Relaxed structures from a DFT study of a regular Al-O bond near the interface of Al2O3 on cation-terminated In0.5Ga0.5As(001)

They can include metastable forms and reference structures, such as a clean host or a free molecule. Learned potentials proposed many of the starting structures, and made any amorphous part.

A reaction's end (Al58As48Ga28H4In28O98), relaxed in r2SCAN:
264
Lattice="11.849 0 0 0 11.7451 0 0.4268 0.5867 31.418" pbc="T T T"
In 6.545 5.626 0.029
In 0.483 0.108 0.076
Ga 9.104 3.13 0.106
O 7.872 10.58 0.142
Ga 2.68 3.314 0.25
In 11.444 6.6 0.288
In 6.137 0.063 0.459
Ga 2.922 9.173 0.865
Ga 8.981 9.27 0.861
As 4.386 4.757 1.511
As 7.647 1.819 1.656
As 10.253 4.717 1.664
As 1.68 1.682 1.83
As 1.551 7.482 1.836
As 7.53 7.475 1.751
As 10.549 10.789 1.884
As 4.421 10.647 2.009
In 0.044 3.229 3.126
In 5.919 3.28 3.075
Ga 9.018 0.378 3.223
Ga 3.103 6.096 3.191
Ga 8.88 6.086 3.247
In 5.996 8.977 3.284
In 0.079 9.128 3.322
Ga 3 0.363 3.398
As 1.677 4.657 4.628
As 7.625 10.563 4.617
As 4.447 1.822 4.713
As 10.295 1.86 4.711
As 7.508 4.65 4.688
As 4.323 7.615 4.726
As 10.285 7.592 4.671
As 1.674 10.572 4.792
In 6.016 0.265 6.125
In 11.928 6.146 6.114
Ga 8.943 9.098 6.124
In 11.873 0.335 6.162
Ga 3.022 3.242 6.151
Ga 8.905 3.252 6.179
In 5.963 6.161 6.166
Ga 3.014 9.106 6.224
As 1.647 1.791 7.619
As 7.555 1.764 7.626
As 4.357 4.705 7.626
As 10.296 4.718 7.609
As 1.625 7.632 7.629
As 7.559 7.664 7.605
As 4.398 10.587 7.632
As 10.277 10.579 7.599
Ga 3.008 0.316 9.075
Ga 8.913 0.292 9.073
In 5.959 3.247 9.094
In 11.878 3.241 9.096
Ga 2.998 6.172 9.074
Ga 8.935 6.199 9.062
In 5.964 9.107 9.114
In 11.86 9.111 9.076
As 10.258 1.766 10.537
As 1.612 4.754 10.538
As 7.553 4.758 10.534
As 1.607 10.599 10.515
As 4.361 1.784 10.552
As 4.367 7.601 10.552
As 10.281 7.641 10.562
As 7.563 10.584 10.563
Ga 2.956 9.085 11.927
In 11.833 0.284 12.011
In 5.999 0.353 12.024
Ga 2.979 3.286 11.963
Ga 8.91 3.283 11.981
Ga 8.899 9.089 12.023
In 5.987 6.195 12.088
In 11.887 6.199 12.061
As 4.317 10.559 13.315
As 1.523 1.89 13.372
As 7.572 1.875 13.486
As 4.363 4.682 13.485
As 10.262 4.726 13.493
As 1.607 7.717 13.516
As 10.248 10.534 13.493
As 7.576 7.674 13.585
Ga 2.921 0.344 14.613
Ga 8.942 0.364 14.885
Ga 3.007 6.197 14.877
In 5.925 9.264 14.908
In 11.834 3.292 15.009
In 5.878 3.189 15.052
Ga 8.929 6.117 15.055
In 11.742 9.039 15.061
As 4.33 1.392 16.222
As 1.557 10.744 16.168
As 4.462 7.616 16.343
As 7.404 10.896 16.341
As 1.63 4.822 16.388
As 10.375 1.651 16.462
As 7.625 4.565 16.521
As 10.306 7.502 16.678
Ga 2.922 2.978 17.357
Ga 2.881 9.12 17.36
Ga 8.72 9.223 17.5
In 6.442 6.547 17.718
In 0.434 0.557 17.985
H 6.227 2.452 18.072
Ga 8.983 2.853 18.073
O 1.53 8.052 18.146
H 5.215 3.115 18.241
In 6.176 0.647 18.339
In 0.442 6.26 18.3
O 4.388 3.705 18.433
O 7.319 8.292 18.376
O 1.661 2.2 18.551
O 8.217 1.424 19.02
H 9.73 3.875 18.977
O 2.847 10.079 19.063
O 8.795 10.194 19.168
O 3.347 5.985 19.532
O 4.275 0.842 19.621
Al 1.41 9.049 19.575
Al 4.663 4.914 19.698
O 6.085 5.979 19.724
O 5.762 10.405 19.721
O 0.782 4.659 19.756
Al 7.22 9.393 19.782
O 11.571 9.376 19.896
O 11.731 11.802 19.924
Al 1.247 3.002 20.056
Al 10.261 10.669 20.143
Al 4.057 10.887 20.111
O 11.77 6.973 20.456
Al 8.176 1.386 20.797
Al 4.474 2.159 20.805
O 11.59 2.524 20.849
O 6.395 1.978 20.93
O 2.299 8.321 20.925
Al 3.122 6.811 20.988
O 2.737 2.998 21.097
O 5.046 3.913 21.105
O 9.731 0.481 21.198
Al 0.462 5.538 21.226
O 7.238 8.259 21.201
Al 6.263 6.735 21.335
Al 11.061 8.365 21.365
O 8.654 3.066 21.498
O 9.666 9.585 21.467
Al 11.536 0.848 21.639
Al 6.825 3.617 21.844
O 3.223 10.621 21.775
Al 10.38 3.272 21.957
O 2.119 5.688 22.016
O 4.593 6.902 21.962
O 7.509 11.795 21.957
O 11.006 4.91 22.241
O 4.408 1.107 22.289
O 6.994 5.41 22.294
O 1.352 0.943 22.39
Al 2.221 9.239 22.447
Al 2.943 4.105 22.51
O 9.942 7.396 22.478
Al 8.541 8.558 22.505
Al 6.136 0.969 22.613
O 0.413 9.015 22.574
Al 9.121 11.421 22.848
Al 2.922 12.035 22.901
O 10.997 11.434 23.086
O 11.082 2.302 23.268
O 6.622 2.639 23.318
Al 10.328 6.032 23.494
O 1.585 3.736 23.643
O 4.214 4.709 23.577
O 2.947 8.093 23.617
Al 3.848 6.538 23.742
O 8.648 9.915 23.726
Al 1.085 2.024 23.826
O 7.633 7.646 23.821
Al 11.897 10.196 23.862
O 8.922 1.127 23.966
Al 7.357 5.928 23.983
O 1.901 10.349 24.064
O 9.013 5.138 24.223
O 2.827 1.294 24.392
O 6.279 12.153 24.387
O 11.794 6.356 24.456
Al 7.411 1.75 24.597
O 5.287 6.741 24.727
Al 1.195 5.102 24.768
Al 10.37 1.655 24.923
Al 8.217 8.887 25.115
Al 2.482 8.963 25.089
Al 5.062 4.69 25.204
O 6.838 4.759 25.204
O 2.702 5.872 25.211
O 12.139 1.434 25.271
O 11.087 9.534 25.269
O 6.395 9.502 25.387
O 9.514 7.53 25.55
Al 8.574 4.12 25.709
Al 11.453 7.757 25.719
O 10.281 3.341 25.795
Al 3.742 1.469 25.903
O 4.647 3.052 25.939
Al 5.445 8.106 25.877
Al 6.137 11.188 25.865
O 7.872 2.499 26.07
O 1.313 8.29 26.191
O 3.791 8.724 26.218
O 1.07 4.298 26.34
O 9.794 12.222 26.301
O 4.624 11.795 26.523
O 8.63 9.666 26.705
Al 10.323 10.486 26.717
Al 0.789 1.033 26.878
O 4.574 5.363 26.906
Al 2.672 5.086 27.03
O 2.442 1.487 27.143
Al 11.45 3.647 27.114
Al 9.417 6.633 27.065
O 11.184 6.564 27.067
O 6.61 7.442 27.078
O 12.149 11.156 27.08
O 8.756 5.026 27.249
O 6.993 12.021 27.219
Al 8.498 1.258 27.383
Al 2.649 8.084 27.604
Al 4.907 3.66 27.715
O 11.586 2.054 27.893
O 1.958 6.44 27.972
Al 7.66 8.814 28.045
Al 5.634 6.321 28.14
O 3.159 3.805 28.219
O 10.855 9.439 28.226
O 4.96 2.082 28.436
O 4.199 7.545 28.428
O 6.085 9.69 28.44
Al 5.455 12.094 28.352
O 8.834 2.655 28.539
O 6.306 4.603 28.472
Al 12.152 6.194 28.465
O 8.898 7.443 28.476
Al 0.399 10.398 28.639
Al 8.048 4.208 28.725
O 11.771 4.487 28.703
O 2.003 9.512 28.688
Al 3.129 1.957 28.774
O 9.261 12.038 28.845
O 3.755 11.899 29.149
Al 10.589 1.392 29.249
Al 5.224 8.555 29.445
Al 10.018 8.461 29.473
O 8.462 9.487 29.525
O 6.226 7.108 29.747
O 11.476 7.184 29.688
O 11.779 11.757 29.732
Al 3.061 10.47 29.765
Al 8.091 11.143 29.8
O 6.539 12.017 29.834
O 1.75 2.126 29.918
Al 0.659 3.524 30.035
O 8.348 4.745 30.434
O 10.913 2.665 30.582
O 4.21 9.377 30.595
H 4.141 3.229 30.701
O 1.511 4.654 31.063
O 10.466 8.798 31.195
O 2.155 10.774 31.238

A reaction's end (Al58As48Ga28H4In28O98), relaxed in HSE06:
264
Lattice="11.849 0 0 0 11.7451 0 0.4268 0.5867 31.418" pbc="T T T"
In 6.499 5.626 0.027
In 0.49 0.089 0.077
Ga 9.073 3.117 0.075
O 7.86 10.571 0.126
Ga 2.657 3.292 0.238
In 11.405 6.597 0.273
In 6.133 0.037 0.462
Ga 2.917 9.149 0.847
Ga 8.958 9.255 0.843
As 4.389 4.715 1.525
As 7.644 1.792 1.657
As 10.253 4.688 1.653
As 1.683 1.656 1.836
As 7.525 7.447 1.757
As 1.538 7.455 1.823
As 10.55 10.754 1.878
As 4.432 10.605 2.014
In 0.046 3.207 3.122
In 5.932 3.25 3.084
Ga 9.027 0.35 3.22
Ga 3.103 6.068 3.185
Ga 8.89 6.054 3.245
In 6.004 8.945 3.297
In 0.085 9.1 3.318
Ga 3.015 0.33 3.399
As 1.688 4.621 4.634
As 7.641 10.526 4.628
As 4.473 1.782 4.722
As 10.319 1.821 4.715
As 7.524 4.612 4.698
As 4.341 7.571 4.735
As 10.307 7.555 4.677
As 1.686 10.531 4.795
In 6.045 0.23 6.137
In 0.103 6.111 6.121
Ga 8.966 9.059 6.135
In 11.895 0.296 6.166
Ga 3.044 3.204 6.159
Ga 8.93 3.21 6.187
In 5.982 6.119 6.173
Ga 3.033 9.063 6.231
As 1.673 1.741 7.631
As 7.595 1.712 7.649
As 4.394 4.657 7.646
As 10.336 4.669 7.619
As 1.654 7.583 7.649
As 7.585 7.613 7.618
As 4.432 10.541 7.639
As 10.318 10.531 7.616
Ga 8.967 0.243 9.104
Ga 3.042 0.264 9.086
In 5.998 3.192 9.107
In 11.917 3.196 9.107
Ga 3.034 6.123 9.1
Ga 8.972 6.145 9.071
In 5.999 9.063 9.119
In 11.899 9.064 9.096
As 7.607 4.686 10.549
As 1.65 10.544 10.543
As 4.401 1.727 10.569
As 10.339 1.707 10.579
As 1.65 4.69 10.569
As 4.414 7.562 10.575
As 10.332 7.575 10.576
As 7.602 10.525 10.578
In 6.037 0.291 12.03
Ga 3.022 3.217 11.998
Ga 8.978 3.22 12.008
Ga 2.996 9.034 11.969
Ga 8.95 9.026 12.029
In 11.93 0.244 12.072
In 6.038 6.132 12.075
In 11.93 6.138 12.089
As 4.388 10.497 13.362
As 1.645 1.808 13.487
As 7.614 1.804 13.489
As 4.409 4.644 13.489
As 10.35 4.635 13.544
As 10.31 10.473 13.49
As 1.655 7.641 13.553
As 7.639 7.576 13.58
Ga 3.066 12.009 14.757
Ga 3.048 6.115 14.933
In 5.977 9.13 14.896
Ga 8.978 12.019 14.878
In 5.963 3.188 15.012
In 11.92 3.212 15.097
Ga 9.014 6.061 15.069
In 11.8 8.994 15.065
As 1.596 10.698 16.219
As 4.497 1.468 16.339
As 7.449 10.753 16.306
As 4.494 7.555 16.381
As 10.362 1.568 16.473
As 7.637 4.536 16.531
As 1.757 4.699 16.484
As 10.387 7.433 16.678
Ga 2.895 9.048 17.416
Ga 8.752 9.1 17.496
Ga 3.062 2.905 17.637
In 6.412 6.437 17.8
In 0.411 0.496 18.011
Ga 8.861 2.782 17.989
O 1.524 7.999 18.161
In 6.079 0.381 18.279
In 0.508 6.183 18.305
O 7.363 8.162 18.382
O 1.608 2.126 18.587
O 7.834 1.476 18.927
O 4.328 3.332 18.949
H 9.658 3.638 19.011
O 2.827 10.012 19.092
O 8.758 10.146 19.118
O 3.353 6.012 19.525
O 4.348 0.7 19.602
Al 1.368 8.976 19.6
H 9.023 5.551 19.685
O 5.739 10.255 19.671
O 0.717 4.624 19.767
Al 4.567 4.836 19.797
O 6.049 5.835 19.784
H 9.084 6.278 19.839
Al 7.225 9.292 19.753
O 11.526 9.345 19.852
O 11.65 11.771 19.93
Al 1.16 2.959 20.076
Al 10.201 10.634 20.126
Al 4.052 10.788 20.146
O 11.829 6.97 20.477
Al 4.391 2.247 20.579
Al 8.027 1.473 20.749
O 11.483 2.498 20.831
O 6.292 2.209 20.9
Al 3.107 6.808 21.008
O 2.296 8.325 20.956
O 9.588 0.483 21.112
O 2.611 2.933 21.09
O 7.21 8.203 21.188
Al 0.473 5.515 21.252
Al 11.036 8.343 21.344
O 4.766 4.019 21.379
Al 6.211 6.706 21.354
O 9.61 9.528 21.404
O 8.589 3.093 21.496
Al 11.442 0.835 21.618
O 3.212 10.625 21.8
Al 6.728 3.684 21.91
O 7.365 11.932 21.924
Al 10.315 3.28 21.95
O 2.134 5.657 22.001
O 4.567 6.921 21.985
O 4.327 1.199 22.173
O 10.976 4.907 22.235
O 1.265 0.922 22.385
Al 3.084 4.078 22.439
O 6.947 5.434 22.351
O 9.921 7.389 22.469
Al 8.516 8.545 22.487
O 0.366 9.046 22.528
Al 2.182 9.253 22.472
Al 6.006 1.089 22.612
Al 9.004 11.487 22.8
Al 2.892 12.113 22.815
O 10.89 11.429 23.008
O 11.026 2.323 23.263
O 6.55 2.689 23.356
Al 10.297 6.028 23.493
O 1.624 3.74 23.61
O 2.906 8.096 23.63
O 4.174 4.751 23.697
O 8.57 9.955 23.655
Al 1.049 2.056 23.786
Al 3.825 6.556 23.802
O 7.623 7.681 23.826
Al 11.83 10.22 23.812
O 8.87 1.148 23.953
Al 7.295 5.981 24.038
O 1.813 10.323 24.066
O 8.968 5.174 24.242
O 6.197 0.456 24.379
O 2.814 1.28 24.358
O 11.77 6.354 24.442
Al 7.365 1.765 24.59
Al 1.201 5.102 24.725
O 5.295 6.808 24.735
Al 10.326 1.683 24.916
Al 8.193 8.937 25.087
Al 2.418 8.969 25.09
O 12.105 1.451 25.235
Al 5.051 4.658 25.243
O 6.812 4.784 25.241
O 2.645 5.936 25.247
O 11.043 9.555 25.234
O 6.372 9.546 25.395
O 9.492 7.563 25.547
Al 8.548 4.141 25.718
Al 11.418 7.766 25.702
O 10.252 3.361 25.798
Al 3.711 1.466 25.882
Al 5.413 8.158 25.891
Al 6.103 11.228 25.862
O 7.856 2.515 26.046
O 4.632 3.034 25.967
O 1.262 8.308 26.208
O 3.743 8.753 26.209
O 9.767 0.502 26.291
O 1.047 4.305 26.309
O 4.602 11.818 26.543
O 8.611 9.699 26.679
Al 10.303 10.505 26.691
Al 0.758 1.047 26.837
O 4.537 5.362 26.902
Al 2.629 5.105 27.014
O 2.411 1.484 27.121
Al 11.438 3.662 27.096
O 11.149 6.568 27.053
Al 9.386 6.655 27.051
O 6.58 7.473 27.083
O 12.113 11.175 27.06
O 6.97 12.053 27.217
O 8.717 5.055 27.254
Al 8.475 1.296 27.38
Al 2.617 8.091 27.589
Al 4.857 3.67 27.733
O 11.57 2.063 27.876
O 1.931 6.452 27.978
Al 7.644 8.843 28.022
Al 5.601 6.336 28.125
O 3.108 3.81 28.205
O 10.838 9.453 28.204
Al 12.122 6.204 28.445
O 4.177 7.562 28.401
O 6.075 9.703 28.441
Al 5.431 12.124 28.355
O 4.919 2.102 28.472
O 8.738 2.685 28.525
O 6.254 4.627 28.477
O 8.872 7.471 28.46
Al 0.388 10.401 28.605
Al 7.992 4.236 28.72
O 11.764 4.492 28.687
O 1.982 9.524 28.677
Al 3.091 1.954 28.755
O 9.254 12.08 28.847
O 3.729 11.903 29.14
Al 10.627 1.363 29.243
Al 10 8.477 29.449
Al 5.206 8.561 29.421
O 8.459 9.519 29.494
O 11.454 7.187 29.677
O 11.79 11.744 29.725
O 6.18 7.107 29.753
Al 3.044 10.472 29.753
Al 8.078 11.168 29.78
O 6.521 12.031 29.838
O 1.725 2.118 29.915
Al 0.641 3.522 30.019
O 8.302 4.751 30.442
O 10.888 2.664 30.554
O 4.189 9.373 30.575
H 4.13 3.233 30.687
O 1.487 4.626 31.073
O 10.433 8.781 31.179
O 2.159 10.771 31.239

A reaction's end (Al58As48Ga28H4In28O98), relaxed in HSE06:
264
Lattice="11.849 0 0 0 11.7451 0 0.4268 0.5867 31.418" pbc="T T T"
In 6.493 5.633 0.034
In 0.491 0.082 0.1
Ga 9.059 3.115 0.078
O 7.848 10.567 0.135
Ga 2.659 3.286 0.242
In 11.398 6.609 0.28
In 6.127 0.046 0.469
Ga 2.919 9.153 0.857
Ga 8.954 9.26 0.852
As 4.388 4.72 1.524
As 10.252 4.692 1.648
As 7.641 1.798 1.663
As 1.688 1.662 1.846
As 1.537 7.462 1.827
As 7.525 7.452 1.763
As 10.548 10.758 1.884
As 4.431 10.614 2.02
In 0.054 3.224 3.122
In 5.938 3.265 3.089
Ga 9.032 0.365 3.226
Ga 3.108 6.079 3.186
Ga 8.9 6.064 3.246
In 6.013 8.962 3.301
In 0.094 9.112 3.326
Ga 3.025 0.343 3.409
As 1.696 4.637 4.634
As 7.65 10.543 4.63
As 4.485 1.799 4.727
As 10.329 1.839 4.712
As 7.536 4.627 4.697
As 4.349 7.587 4.731
As 10.316 7.568 4.678
As 1.695 10.546 4.798
In 6.063 0.254 6.143
In 0.12 6.135 6.125
Ga 8.982 9.081 6.135
In 11.911 0.322 6.165
Ga 3.059 3.228 6.16
Ga 8.947 3.233 6.189
In 6.002 6.146 6.167
Ga 3.05 9.084 6.232
As 7.615 1.738 7.649
As 1.69 1.766 7.626
As 4.415 4.688 7.637
As 10.355 4.693 7.619
As 1.674 7.608 7.65
As 7.601 7.639 7.615
As 4.448 10.565 7.638
As 10.336 10.557 7.609
Ga 3.063 0.295 9.085
Ga 8.996 0.275 9.101
In 6.018 3.227 9.1
In 11.946 3.228 9.107
Ga 3.07 6.159 9.099
Ga 8.995 6.177 9.067
In 6.021 9.094 9.119
In 11.924 9.101 9.092
As 7.623 4.724 10.539
As 1.673 10.579 10.542
As 10.373 1.737 10.575
As 4.423 1.765 10.559
As 1.7 4.715 10.556
As 4.437 7.606 10.584
As 10.36 7.611 10.564
As 7.627 10.562 10.568
In 6.064 0.336 12.013
Ga 3.063 3.254 12.011
Ga 9.005 3.261 11.984
Ga 3.023 9.087 11.985
Ga 8.981 9.068 12.015
In 11.97 0.287 12.081
In 6.065 6.172 12.079
In 11.992 6.184 12.051
As 4.417 10.571 13.367
As 1.69 1.845 13.505
As 7.643 1.842 13.467
As 4.446 4.683 13.506
As 10.41 4.679 13.477
As 1.686 7.676 13.549
As 10.339 10.514 13.481
As 7.674 7.628 13.563
Ga 3.126 0.332 14.81
Ga 8.989 0.308 14.859
In 5.998 9.178 14.878
In 6.065 3.278 15.015
Ga 9.134 6.144 14.997
Ga 3.09 6.166 14.951
In 11.913 3.242 15.069
In 11.841 9.046 15.055
As 1.639 10.732 16.227
As 7.461 10.803 16.292
As 4.53 1.604 16.409
As 1.72 4.74 16.449
As 4.543 7.609 16.363
As 10.378 1.584 16.455
As 7.85 4.617 16.457
As 10.418 7.508 16.675
Ga 2.924 9.058 17.407
Ga 8.748 9.15 17.498
Ga 2.957 2.982 17.664
H 5.713 3.812 17.729
In 6.487 6.438 17.733
O 5.126 4.556 17.873
In 0.38 0.478 17.999
Ga 8.934 2.814 17.999
O 1.544 8.011 18.152
In 6.096 0.406 18.284
In 0.524 6.191 18.306
O 7.364 8.229 18.371
O 1.519 2.103 18.595
O 7.854 1.521 18.927
H 9.701 3.68 19.038
H 3.613 3.303 19.089
O 2.842 10.019 19.099
O 8.761 10.185 19.139
O 3.297 5.941 19.523
O 4.269 0.778 19.63
Al 4.69 4.942 19.555
Al 1.386 8.993 19.584
O 5.74 10.348 19.67
O 0.733 4.597 19.779
O 6.039 6.113 19.768
Al 7.212 9.326 19.762
O 11.542 9.328 19.872
O 11.66 11.747 19.933
Al 1.193 2.942 20.101
Al 10.214 10.615 20.137
Al 4.03 10.838 20.148
O 11.739 6.928 20.443
Al 8.051 1.376 20.754
Al 4.398 2.157 20.78
O 11.518 2.483 20.873
O 2.262 8.268 20.939
O 6.305 1.954 20.959
O 5.036 3.909 20.953
Al 3.081 6.747 20.989
O 9.619 0.467 21.124
O 2.656 2.938 21.2
Al 0.399 5.495 21.23
O 7.183 8.269 21.227
Al 11.022 8.319 21.343
Al 6.196 6.751 21.381
O 9.62 9.521 21.427
O 8.574 3.042 21.458
Al 11.452 0.803 21.613
Al 6.744 3.61 21.819
O 3.179 10.59 21.792
Al 10.296 3.236 21.956
O 2.05 5.653 22.024
O 4.521 6.896 21.998
O 7.425 11.789 21.951
O 10.931 4.877 22.236
O 4.334 1.089 22.278
O 6.923 5.394 22.308
O 1.26 0.898 22.401
Al 2.168 9.204 22.449
O 9.899 7.364 22.472
Al 8.502 8.531 22.498
O 0.358 8.995 22.55
Al 6.058 0.975 22.611
Al 2.837 4.082 22.558
Al 9.03 11.424 22.825
Al 2.851 12.025 22.895
O 10.904 11.397 23.015
O 10.993 2.294 23.288
O 6.559 2.642 23.309
Al 10.273 6.004 23.494
O 4.151 4.689 23.565
O 2.871 8.069 23.634
O 1.489 3.718 23.681
Al 3.783 6.524 23.742
O 8.595 9.898 23.696
Al 0.992 2 23.817
O 7.584 7.625 23.822
Al 11.826 10.183 23.82
O 8.864 1.104 23.965
Al 7.311 5.905 23.986
O 1.825 10.325 24.053
O 8.959 5.123 24.237
O 2.756 1.278 24.389
O 6.222 12.157 24.387
O 11.729 6.339 24.463
Al 7.356 1.749 24.574
O 5.212 6.731 24.739
Al 1.122 5.089 24.793
Al 10.29 1.662 24.945
Al 8.163 8.885 25.1
Al 2.408 8.954 25.09
Al 4.996 4.697 25.205
O 6.774 4.757 25.211
O 2.643 5.837 25.214
O 11.038 9.536 25.249
O 12.061 1.415 25.267
O 6.342 9.503 25.388
O 9.465 7.534 25.55
Al 8.512 4.118 25.73
Al 11.39 7.754 25.716
O 10.224 3.341 25.829
Al 3.686 1.468 25.893
O 4.576 3.059 25.941
Al 5.385 8.107 25.876
Al 6.095 11.195 25.87
O 7.83 2.489 26.04
O 1.25 8.28 26.199
O 3.726 8.723 26.21
O 9.737 12.225 26.318
O 1.004 4.298 26.366
O 4.588 11.812 26.524
O 8.585 9.67 26.684
Al 10.277 10.486 26.7
Al 0.738 1.028 26.864
O 4.508 5.362 26.912
Al 2.615 5.076 27.032
O 2.389 1.475 27.136
Al 11.393 3.639 27.14
Al 9.358 6.639 27.063
O 11.123 6.559 27.069
O 6.551 7.448 27.079
O 12.097 11.155 27.075
O 6.954 12.022 27.233
O 8.678 5.045 27.255
Al 8.447 1.283 27.399
Al 2.602 8.075 27.598
Al 4.84 3.665 27.715
O 11.548 2.04 27.904
O 1.909 6.436 27.972
Al 7.618 8.828 28.03
Al 5.573 6.327 28.137
O 3.096 3.795 28.219
O 10.815 9.436 28.207
O 4.906 2.089 28.44
O 4.152 7.55 28.42
O 6.05 9.69 28.438
Al 5.419 12.11 28.356
O 8.676 2.681 28.524
O 6.222 4.621 28.486
Al 12.101 6.188 28.457
O 8.847 7.457 28.471
Al 12.22 10.375 28.616
Al 7.955 4.233 28.731
O 11.725 4.482 28.722
O 1.969 9.508 28.684
Al 3.081 1.945 28.764
O 9.238 12.08 28.874
O 3.718 11.894 29.14
Al 10.634 1.321 29.278
Al 5.188 8.553 29.429
Al 9.977 8.467 29.456
O 8.435 9.511 29.497
O 11.443 7.187 29.682
O 11.787 11.711 29.746
O 6.17 7.105 29.755
Al 3.032 10.465 29.758
Al 8.059 11.159 29.793
O 6.502 12.022 29.846
O 1.709 2.103 29.923
Al 0.626 3.508 30.04
O 8.287 4.752 30.446
O 10.875 2.642 30.57
O 4.181 9.371 30.583
H 4.125 3.216 30.687
O 1.488 4.614 31.076
O 10.423 8.787 31.179
O 2.157 10.768 31.248
